Relaxed point defects in CaSi2B2O8 (Pnma)

Each is one defect in a periodic cell, named by the atoms that it adds and removes. Nearby atoms may have rearranged, and its site needn't be the most stable one. Unless it was free, the lattice is the bulk crystal's, which may come from another functional.

One interstitial K atom (B16Ca8KO64Si16, charge +1), loosely relaxed in r2SCAN:
105
Lattice="-8.0381 -7.7341 0 8.0381 -7.7341 0 0 -7.7341 8.7725" pbc="T T T"
O -5.455 -7.763 0.531
O 2.586 -3.87 0.528
O -1.436 -13.589 0.569
Ca 0.943 -13.524 0.645
O 2.444 -11.584 0.582
O 2.444 -7.784 0.584
O -1.435 -5.778 0.569
Ca 0.943 -5.844 0.648
B -2.015 -12.268 0.683
B 5.954 -7.155 0.671
B -2.014 -7.1 0.682
B -2.085 -4.479 0.67
O -0.96 -11.323 1.148
O -0.961 -8.046 1.148
O 6.98 -8.127 1.201
O -1.059 -3.506 1.197
O -3.838 -9.683 1.418
O 4.113 -9.685 1.448
O -3.119 -7.1 1.649
O 4.814 -7.132 1.577
O -3.224 -4.504 1.577
O -3.119 -12.27 1.652
Si -4.32 -11.225 1.653
Si 3.581 -11.197 1.671
K -6.637 -9.682 1.671
Si 3.581 -8.173 1.671
Si -4.321 -8.142 1.653
O 0.76 -15.014 2.739
O 0.796 -12.262 2.748
Si -0.412 -11.189 2.678
Si -0.411 -8.181 2.678
O 0.796 -7.107 2.748
O 0.761 -4.355 2.738
Si -0.623 -15.877 2.77
Si -0.622 -3.493 2.767
O 0.149 -9.685 2.903
O -5.017 -11.267 3.138
O -5.02 -8.101 3.139
O -0.359 -17.419 3.22
O 3.01 -11.346 3.187
O 3.011 -8.023 3.186
B 1.917 -14.924 3.656
O 2.499 -13.606 3.733
Ca 4.875 -13.581 3.736
Ca -3.166 -13.526 3.737
B 1.931 -12.268 3.664
B -6.119 -12.178 3.655
B 1.931 -7.101 3.664
O 2.499 -5.763 3.731
O -1.682 -15.346 3.829
O 6.358 -11.756 3.829
O -1.556 -11.556 3.767
O -1.556 -7.815 3.765
O 1.553 -15.522 4.957
O 1.566 -11.661 4.962
O -6.483 -11.58 4.955
O -2.534 -9.684 5.05
Ca 3.086 -9.682 5.009
O 5.467 -9.685 4.962
O 1.566 -7.705 4.963
B -1.999 -16.077 5.103
B -1.93 -11.005 5.081
B 6.041 -11.027 5.103
Ca -4.894 -9.682 5.099
B -1.929 -8.363 5.081
O 5.03 -15.159 5.553
O -3.037 -15.145 5.589
O 5.005 -11.96 5.589
O -3.008 -11.945 5.553
O -0.09 -13.57 5.782
O -0.088 -5.798 5.78
Si 0.424 -19.756 6.045
O -0.836 -18.746 5.99
O -0.837 -16.091 5.99
Si 0.421 -15.08 6.047
O -0.794 -11.034 6.004
O -0.792 -8.336 6.004
Si 0.445 -12.072 6.054
Si 0.444 -7.296 6.056
O -4.809 -16.095 7.08
O 3.21 -16.095 7.131
Si 4.445 -15.059 7.069
Si -3.59 -15.039 7.095
Si 4.448 -12.063 7.095
Si -3.594 -12.046 7.069
O -4.827 -11.006 7.129
O 3.228 -11.006 7.076
O 3.905 -13.563 7.36
O -4.135 -13.541 7.357
O 1.012 -19.671 7.558
O 1.011 -15.165 7.56
O -6.989 -15.136 7.571
O 1.047 -11.968 7.571
B 2.069 -18.732 8.047
B -5.919 -16.081 7.977
B 2.068 -16.103 8.048
B 2.117 -11.022 7.976
Ca -1.008 -9.684 7.994
O 1.492 -9.685 8.021
Ca -0.922 -17.418 8.076
O 1.463 -17.418 8.119
O 5.584 -15.484 8.143
O -2.454 -11.62 8.141
O -2.472 -19.382 8.19
O -2.471 -15.454 8.189

One interstitial K atom (B16Ca8KO64Si16, charge -1), loosely relaxed in r2SCAN:
105
Lattice="-8.0381 -7.7341 0 8.0381 -7.7341 0 0 -7.7341 8.7725" pbc="T T T"
O -1.537 -5.726 0.429
O 2.523 -11.547 0.529
O -1.454 -13.605 0.593
Ca 0.936 -13.403 0.65
O -5.499 -7.77 0.565
O 2.494 -7.789 0.57
B -2.116 -4.434 0.61
O 2.523 -3.834 0.587
B -2.012 -12.245 0.734
B 5.963 -7.172 0.674
B -2.033 -7.076 0.656
Ca 0.793 -5.967 0.697
O 7.006 -8.155 1.129
O -0.892 -7.841 1.108
O -1.07 -3.505 1.129
O -0.899 -11.41 1.154
O -3.839 -9.693 1.453
O 4.129 -9.654 1.486
O -3.157 -7.123 1.617
O 4.858 -7.136 1.642
O -3.208 -4.474 1.575
O -3.152 -12.246 1.705
Si -4.395 -11.196 1.687
Si 3.607 -11.169 1.676
Si -4.378 -8.178 1.656
Si 3.597 -8.149 1.696
Si -0.386 -16.074 2.6
Si -0.467 -3.468 2.632
O 0.797 -14.951 2.672
O 0.85 -12.015 2.721
Si -0.258 -10.658 2.658
Si -0.341 -8.463 2.671
O 0.792 -7.217 2.75
O 0.737 -4.533 2.672
O 0.278 -17.51 2.799
O -5.057 -11.34 3.178
O 3.079 -11.305 3.207
O -5.018 -8.102 3.161
O 3.059 -7.908 3.221
K -1.033 -13.415 3.421
B 1.959 -14.887 3.59
O 2.535 -13.567 3.566
B -6.229 -12.174 3.643
B 1.965 -12.211 3.625
O -1.525 -15.835 3.72
Ca 5.001 -13.564 3.667
O -1.518 -11.111 3.695
O 0.676 -9.62 3.703
B 1.827 -7.12 3.704
Ca -3.634 -13.622 3.763
O 6.47 -11.5 3.779
O -1.527 -7.889 3.76
O 2.31 -5.755 3.873
O 1.548 -15.417 4.924
O -6.626 -11.486 4.89
O 1.651 -11.834 5.024
B -1.883 -10.869 5.039
Ca -4.943 -9.656 5.014
Ca 2.807 -9.688 4.978
O 1.589 -7.64 5.047
B -1.945 -16.195 5.086
B 6.039 -10.999 5.14
O 5.393 -9.714 5.131
B -1.915 -8.318 5.091
O -2.578 -9.612 5.241
O -2.927 -11.953 5.445
O -2.931 -15.127 5.504
O 5.072 -15.053 5.542
O 5.052 -12.013 5.581
O -0.111 -5.762 5.804
O -0.135 -13.572 5.868
O -0.789 -16.125 6
O -0.745 -11.021 5.987
Si 0.389 -19.717 6.051
O -0.871 -18.724 6.073
Si 0.437 -15.083 6.063
Si 0.472 -12.073 6.101
O -0.795 -8.281 6.052
Si 0.439 -7.254 6.103
Si -3.556 -15.06 7.022
Si 4.457 -15.024 7.047
Si -3.548 -12.016 6.962
O -4.823 -11.018 7.008
O -4.824 -16.058 7.077
O 3.23 -16.078 7.078
Si 4.442 -12.045 7.094
O 3.21 -11 7.116
O -4.057 -13.529 7.226
O 3.89 -13.546 7.359
O 1.058 -19.664 7.531
O 1.057 -15.155 7.554
O -7.002 -15.1 7.615
O 1.021 -11.938 7.622
B 2.118 -18.719 7.986
B -5.93 -16.068 8.044
B 2.114 -16.097 8.02
Ca -0.916 -9.672 8.007
O 1.511 -17.41 8.076
O -2.511 -11.524 8.103
B 2.101 -10.99 8.069
O 1.494 -9.658 8.124
O -2.498 -19.383 8.221
O -2.478 -15.481 8.151
O 5.541 -15.48 8.16
Ca -0.924 -17.406 8.287

One interstitial K atom (B16Ca8KO64Si16, atomic moments summing to 0.4 μB), loosely relaxed in r2SCAN:
105
Lattice="-8.0381 -7.7341 0 8.0381 -7.7341 0 0 -7.7341 8.7725" pbc="T T T"
O -1.811 -5.814 0.145
O 2.488 -11.474 0.565
O -5.553 -7.881 0.564
B -2.206 -7.134 0.599
K 2.834 -5.816 0.642
B -2.207 -4.495 0.599
O -1.483 -13.545 0.674
Ca 0.933 -13.55 0.696
B -2.062 -12.215 0.703
O 2.511 -8.258 0.681
B 5.978 -7.142 0.702
O 2.504 -3.381 0.677
Ca 0.207 -5.81 0.868
O -0.998 -7.926 1.106
O -0.999 -3.702 1.107
O -1.014 -11.286 1.176
O 7.028 -8.069 1.176
O -3.237 -12.177 1.605
O 4.391 -9.787 1.634
O -3.655 -9.575 1.63
O 4.804 -7.184 1.604
O -3.235 -7.075 1.607
O -3.235 -4.555 1.605
Si 3.616 -11.214 1.703
Si -4.425 -8.146 1.702
Si -4.36 -11.002 1.77
Si 3.685 -8.361 1.775
Si -0.424 -8.101 2.645
Si -0.426 -3.523 2.645
Si -0.403 -15.948 2.685
Si -0.404 -11.15 2.685
O 0.919 -7.177 2.691
O 0.91 -4.451 2.7
O 0.126 -17.461 2.828
O 0.814 -14.886 2.768
O 0.821 -12.205 2.756
O 0.114 -9.634 2.834
O 2.997 -11.287 3.201
O -5.046 -8.072 3.198
O -4.957 -11.252 3.258
O 3.088 -8.107 3.262
B 1.958 -14.855 3.694
Ca -3.019 -13.55 3.727
Ca 5.186 -13.546 3.653
B -6.041 -12.22 3.668
B 1.959 -12.238 3.689
B 2 -7.139 3.665
O 2.622 -5.812 3.709
O -1.513 -15.547 3.801
O 2.559 -13.546 3.755
O -1.507 -11.57 3.801
O 6.487 -11.459 3.776
O -1.542 -7.88 3.78
O 1.591 -15.449 5.018
O -6.485 -11.684 4.963
O 1.585 -11.642 5.011
O 1.548 -7.678 4.956
O -2.532 -17.357 5.118
B -1.893 -16.057 5.139
B -1.892 -11.04 5.131
B 6.123 -10.935 5.095
Ca -4.943 -9.651 5.061
O -2.525 -9.738 5.087
Ca 3.088 -9.707 5.066
B -1.912 -8.426 5.088
O 5.061 -15.207 5.526
O 5.068 -11.898 5.528
O -2.929 -15.075 5.582
O -2.937 -12.011 5.579
O -0.18 -5.816 5.778
O -0.031 -13.548 5.919
O -0.776 -18.721 6.017
O -0.781 -8.379 6.021
Si 0.423 -19.804 6.054
O -0.759 -16.049 6.079
O -0.766 -11.047 6.08
Si 0.42 -7.298 6.052
Si 0.509 -15.047 6.159
Si 0.504 -12.047 6.151
O -4.878 -16.04 7.027
Si 4.496 -15.075 7.025
Si 4.495 -12.024 7.026
O -4.878 -11.052 7.027
Si -3.609 -15.053 7.054
Si -3.61 -12.041 7.055
O 3.265 -16.108 7.162
O 3.97 -13.55 7.22
O 3.262 -10.992 7.157
O -4.111 -13.548 7.37
O 1.025 -19.769 7.574
O -7.015 -15.063 7.571
O 1.121 -15.144 7.681
O 1.116 -11.949 7.673
O 1.41 -17.475 7.925
O 1.412 -9.62 7.924
B 2.056 -18.768 7.983
B -5.983 -16.06 7.981
Ca -0.958 -17.423 8.085
B 2.103 -16.219 8.072
B 2.101 -10.881 8.067
Ca -0.952 -9.673 8.09
O -2.433 -19.403 8.151
O -2.615 -15.65 8.193
O 5.609 -15.424 8.15
O -2.613 -11.445 8.192
